Relaxed structures: P63/mmc Zr3Al3C5(0001) on Cmc21 SrBi2Ta2O9(100)

10 cells of Zr3Al3C5(0001) on 3 of SrBi2Ta2O9(100), with [1-100] along [010]; the film is strained by −1.0% and −4.5% in the plane and +1.7% along its normal. The learned potential PET-MAD placed the film on the substrate, for up to three pairs of terminations. DFT then relaxed up to 6 Å on each side of the interface, with the rest of the substrate held and the rest of the film rigid, and the same atoms of each slab alone.

The strained slab of P63/mmc Zr3Al3C5(0001) alone (30 Al, 50 C and 30 Zr atoms), relaxed in r2SCAN+rVV10:
110
Lattice="0 5.5331 0 -16.554 0 0 0 0 25.6" pbc="T T F"
Al -13.778 2.745 6.689
Al -10.468 2.745 6.689
Al -7.157 2.745 6.689
Al -3.846 2.745 6.689
Al -0.536 2.745 6.689
Al -15.434 5.511 6.689
Al -12.123 5.511 6.689
Al -8.812 5.512 6.689
Al -5.502 5.512 6.689
Al -2.191 5.511 6.689
C -13.779 0.885 7.323
C -10.468 0.884 7.323
C -7.157 0.884 7.323
C -3.846 0.884 7.323
C -0.535 0.884 7.322
C -15.434 3.65 7.322
C -12.123 3.651 7.322
C -8.813 3.651 7.322
C -5.502 3.651 7.322
C -2.191 3.651 7.323
Zr -15.434 1.832 8.978
Zr -12.123 1.832 8.978
Zr -8.812 1.832 8.978
Zr -5.502 1.831 8.978
Zr -2.191 1.832 8.978
Zr -13.779 4.598 8.978
Zr -10.468 4.598 8.978
Zr -7.157 4.598 8.978
Zr -3.846 4.598 8.978
Zr -0.536 4.598 8.978
C -13.779 2.735 10.246
C -10.468 2.735 10.247
C -7.157 2.735 10.246
C -3.846 2.735 10.247
C -0.535 2.735 10.246
C -15.434 5.502 10.246
C -12.123 5.502 10.246
C -8.812 5.502 10.246
C -5.502 5.502 10.246
C -2.191 5.502 10.247
Zr -13.779 0.883 11.652
Zr -10.468 0.883 11.652
Zr -7.157 0.883 11.652
Zr -3.846 0.883 11.652
Zr -0.535 0.883 11.652
Zr -15.434 3.65 11.652
Zr -12.123 3.65 11.652
Zr -8.812 3.65 11.652
Zr -5.502 3.65 11.652
Zr -2.191 3.65 11.652
C -15.434 1.804 13.058
C -12.123 1.804 13.058
C -8.813 1.804 13.058
C -5.502 1.804 13.058
C -2.191 1.804 13.058
C -13.779 4.57 13.058
C -10.468 4.57 13.058
C -7.157 4.57 13.058
C -3.846 4.57 13.058
C -0.536 4.57 13.058
Zr -13.779 2.713 14.336
Zr -10.468 2.713 14.336
Zr -7.157 2.713 14.336
Zr -3.846 2.713 14.336
Zr -0.536 2.713 14.336
Zr -15.434 5.479 14.336
Zr -12.123 5.479 14.336
Zr -8.813 5.479 14.336
Zr -5.502 5.479 14.336
Zr -2.191 5.479 14.336
C -13.778 0.876 15.779
C -10.467 0.876 15.779
C -7.156 0.876 15.779
C -3.845 0.876 15.779
C -0.534 0.876 15.779
C -15.433 3.643 15.779
C -12.122 3.643 15.779
C -8.812 3.643 15.779
C -5.501 3.643 15.779
C -2.19 3.643 15.779
Al -15.433 1.79 16.677
Al -12.122 1.79 16.677
Al -8.811 1.79 16.677
Al -5.5 1.79 16.677
Al -2.19 1.79 16.677
Al -13.777 4.557 16.677
Al -10.467 4.557 16.677
Al -7.156 4.557 16.677
Al -3.845 4.557 16.677
Al -0.534 4.557 16.677
C -15.437 1.778 18.642
C -12.126 1.778 18.642
C -8.816 1.778 18.642
C -5.505 1.778 18.642
C -2.194 1.778 18.642
C -13.782 4.544 18.642
C -10.471 4.544 18.642
C -7.16 4.544 18.642
C -3.849 4.544 18.642
C -0.539 4.544 18.642
Al -13.782 0.887 18.891
Al -10.471 0.887 18.891
Al -7.16 0.887 18.891
Al -3.85 0.887 18.891
Al -0.539 0.887 18.891
Al -15.437 3.653 18.891
Al -12.127 3.653 18.891
Al -8.816 3.653 18.891
Al -5.505 3.653 18.891
Al -2.194 3.653 18.891
